Relaxed crystal structures

Ge2IrO6 (P-3m1), relaxed in r2SCAN:
{"group": "P-3m1", "cell": {"a": 2.932, "c": 14.033}, "sites": [["Ge", "2d", "1/3", "2/3", 0.3352], ["Ir", "1a", 0, 0, 0], ["O", "2c", 0, 0, 0.2689], ["O", "2d", "1/3", "2/3", 0.0757], ["O", "2d", "1/3", "2/3", 0.5984]]}

Ge2IrO6 (P-421m), relaxed in r2SCAN:
{"group": "P-42_1m", "cell": {"a": 4.443, "c": 35.615}, "sites": [["Ir", "2c", 0, 0.5, 0.0224], ["Ir", "2c", 0, 0.5, 0.9331], ["Ir", "2c", 0, 0.5, 0.112], ["Ir", "2c", 0, 0.5, 0.8444], ["Ge", "2c", 0, 0.5, 0.1989], ["Ge", "2c", 0, 0.5, 0.7607], ["Ge", "2c", 0, 0.5, 0.2792], ["Ge", "2c", 0, 0.5, 0.6805], ["Ge", "2c", 0, 0.5, 0.3595], ["Ge", "2c", 0, 0.5, 0.6003], ["Ge", "2c", 0, 0.5, 0.4398], ["Ge", "2c", 0, 0.5, 0.52], ["O", "4e", 0.3097, 0.8097, 0.0223], ["O", "4e", 0.31, 0.81, 0.933], ["O", "4e", 0.3084, 0.8084, 0.1115], ["O", "4e", 0.3112, 0.8112, 0.8432], ["O", "4e", 0.3034, 0.8034, 0.1996], ["O", "4e", 0.3064, 0.8064, 0.761], ["O", "4e", 0.3065, 0.8065, 0.2794], ["O", "4e", 0.3066, 0.8066, 0.6806], ["O", "4e", 0.3066, 0.8066, 0.3596], ["O", "4e", 0.3066, 0.8066, 0.6003], ["O", "4e", 0.3066, 0.8066, 0.4398], ["O", "4e", 0.3066, 0.8066, 0.5201]]}

Ge2IrO6 (C2/c), relaxed in r2SCAN:
{"group": "C2/c", "cell": {"a": 9.683, "b": 8.777, "c": 5.596, "beta": 110.14}, "sites": [["Ir", "4e", 0, 0.9143, 0.25], ["Ge", "8f", 0.3083, 0.0914, 0.2624], ["O", "8f", 0.1109, 0.0773, 0.1355], ["O", "8f", 0.3738, 0.2729, 0.352], ["O", "8f", 0.3681, 0.0338, 0.0177]]}

Ge2IrO6 (Pbcn), relaxed in r2SCAN:
{"group": "Pbcn", "cell": {"a": 13.046, "b": 5.397, "c": 4.951}, "sites": [["Ir", "4c", 0, 0.1521, 0.25], ["Ge", "8d", 0.1697, 0.3522, 0.7478], ["O", "8d", 0.0934, 0.3971, 0.4272], ["O", "8d", 0.0827, 0.115, 0.9077], ["O", "8d", 0.2554, 0.1207, 0.5796]]}

Ge2IrO6 (P21/c), relaxed in r2SCAN:
{"group": "P2_1/c", "cell": {"a": 8.925, "b": 4.456, "c": 5.332, "beta": 123.8}, "sites": [["Ir", "2a", 0, 0, 0], ["Ge", "4e", 0.3398, -0.0057, 0.0009], ["O", "4e", 0.1104, 0.3166, 0.3011], ["O", "4e", 0.4349, 0.3053, 0.3052], ["O", "4e", 0.7587, 0.2995, 0.3118]]}

Ge2IrO6 (P21/c), relaxed in r2SCAN:
{"group": "P2_1/c", "cell": {"a": 34.472, "b": 4.449, "c": 5.335, "beta": 120.72}, "sites": [["Ir", "4e", 0.0443, 0.0007, 0.3124], ["Ir", "4e", 0.1327, -0.0018, -0.0613], ["Ge", "4e", 0.2179, -0.4961, 0.0323], ["Ge", "4e", 0.2984, 0.0008, 0.0952], ["Ge", "4e", 0.3791, -0.0003, -0.3428], ["Ge", "4e", 0.4597, 0, 0.219], ["O", "4e", 0.072, 0.3106, 0.2005], ["O", "4e", 0.0164, 0.8106, 0.9237], ["O", "4e", 0.1607, 0.1842, 0.3295], ["O", "4e", 0.105, 0.8124, 0.5488], ["O", "4e", 0.2422, 0.3057, 0.396], ["O", "4e", 0.1932, 0.7002, 0.6718], ["O", "4e", 0.323, 0.1935, 0.4603], ["O", "4e", 0.274, 0.8056, 0.7314], ["O", "4e", 0.4037, 0.3069, 0.5222], ["O", "4e", 0.3544, 0.693, 0.7923], ["O", "4e", 0.4843, 0.3068, 0.084], ["O", "4e", 0.435, 0.8067, 0.8542]]}

Ge2IrO6 (Pmn21), relaxed in r2SCAN:
{"group": "Pmn2_1", "cell": {"a": 2.979, "b": 13.397, "c": 4.418}, "sites": [["Ir", "2a", 0, 0.0868, 0], ["Ge", "2a", 0, 0.4193, 0.0006], ["Ge", "2a", 0, 0.7419, -0.0001], ["O", "2a", 0, 0.1955, 0.3096], ["O", "2a", 0, 0.9799, 0.705], ["O", "2a", 0, 0.5174, 0.3078], ["O", "2a", 0, 0.3206, 0.696], ["O", "2a", 0, 0.8444, 0.2922], ["O", "2a", 0, 0.6438, 0.6934]]}

Ge2IrO6 (P-421m), relaxed in r2SCAN:
{"group": "P-42_1m", "cell": {"a": 4.44, "c": 8.938}, "sites": [["Ir", "2c", 0, 0.5, 0.0856], ["Ge", "2c", 0, 0.5, 0.7405], ["Ge", "2c", 0, 0.5, 0.4204], ["O", "4e", 0.3095, 0.8095, 0.0916], ["O", "4e", 0.3033, 0.8033, 0.7381], ["O", "4e", 0.3062, 0.8062, 0.419]]}
